Relaxed crystal structures

K2La2O(BO3)2 (P21/c), relaxed in r2SCAN:
{"group": "P2_1/c", "cell": {"a": 11.423, "b": 6.699, "c": 10.832, "beta": 117.26}, "sites": [["K", "4e", 0.0327, 0.0624, 0.2647], ["K", "4e", 0.1173, 0.7445, 0.0549], ["La", "4e", 0.321, 0.0824, 0.9142], ["La", "4e", 0.4802, 0.5463, 0.1795], ["B", "4e", 0.1941, 0.2469, 0.0879], ["B", "4e", 0.3029, 0.6536, 0.8537], ["O", "4e", 0.121, 0.1496, 0.9641], ["O", "4e", 0.1406, 0.1525, 0.6605], ["O", "4e", 0.1988, 0.7455, 0.8585], ["O", "4e", 0.332, 0.2424, 0.1388], ["O", "4e", 0.3495, 0.0327, 0.4118], ["O", "4e", 0.3659, 0.7491, 0.287], ["O", "4e", 0.4731, 0.6193, 0.5978]]}

La5AlSi2O13 (Pm), relaxed in r2SCAN:
{"group": "Pm", "cell": {"a": 9.731, "b": 7.252, "c": 9.736, "beta": 119.79}, "sites": [["La", "1a", 0, 0, 0], ["La", "1a", 0.221, 0, 0.7402], ["La", "1a", 0.4698, 0, 0.2211], ["La", "1b", 0.2381, 0.5, 0.2255], ["La", "1b", 0.4672, 0.5, 0.9768], ["La", "1b", 0.9857, 0.5, 0.7528], ["La", "2c", 0.5605, 0.2499, 0.6454], ["La", "2c", 0.8962, 0.2502, 0.3092], ["Al", "1a", 0.2613, 0, 0.3895], ["Al", "1b", 0.8563, 0.5, 0.0104], ["Si", "1a", 0.6001, 0, 0.9514], ["Si", "1a", 0.8317, 0, 0.6138], ["Si", "1b", 0.1978, 0.5, 0.5828], ["Si", "1b", 0.6351, 0.5, 0.3553], ["O", "1a", 0.0567, 0, 0.3068], ["O", "1a", 0.2328, 0, 0.9842], ["O", "1a", 0.3666, 0, 0.5965], ["O", "1a", 0.6383, 0, 0.5182], ["O", "1a", 0.6994, 0, 0.8567], ["O", "1a", 0.7144, 0, 0.1423], ["O", "1a", 0.9029, 0, 0.4945], ["O", "1b", 0.1027, 0.5, 0.3897], ["O", "1b", 0.2311, 0.5, 0.9809], ["O", "1b", 0.3886, 0.5, 0.6558], ["O", "1b", 0.5594, 0.5, 0.4706], ["O", "1b", 0.7348, 0.5, 0.8056], ["O", "1b", 0.7562, 0.5, 0.1178], ["O", "1b", 0.8286, 0.5, 0.4548], ["O", "2c", 0.14, 0.3188, 0.6399], ["O", "2c", 0.3338, 0.1918, 0.3348], ["O", "2c", 0.4861, 0.1822, 0.8952], ["O", "2c", 0.5788, 0.3183, 0.2406], ["O", "2c", 0.8886, 0.1808, 0.7287], ["O", "2c", 0.9826, 0.3081, 0.0815]]}

La5AlSi2O13 (P21/m), relaxed in r2SCAN:
{"group": "P2_1/m", "cell": {"a": 9.767, "b": 7.251, "c": 9.69, "beta": 119.69}, "sites": [["La", "2e", 0.7657, 0.25, 0.0108], ["La", "2e", 0.9878, 0.25, 0.7544], ["La", "2e", 0.239, 0.25, 0.2345], ["La", "4f", 0.3279, 0.4997, 0.6641], ["Al", "2e", 0.0308, 0.25, 0.4035], ["Si", "2e", 0.371, 0.25, 0.9719], ["Si", "2e", 0.596, 0.25, 0.6293], ["O", "2e", 0.8263, 0.25, 0.3181], ["O", "2e", -0.0031, 0.25, 0.0015], ["O", "2e", 0.1365, 0.25, 0.6112], ["O", "2e", 0.4036, 0.25, 0.5316], ["O", "2e", 0.4682, 0.25, 0.8747], ["O", "2e", 0.487, 0.25, 0.1628], ["O", "2e", 0.6678, 0.25, 0.5101], ["O", "4f", 0.1014, 0.4426, 0.3479], ["O", "4f", 0.2569, 0.4314, 0.9155], ["O", "4f", 0.6514, 0.4308, 0.7449]]}
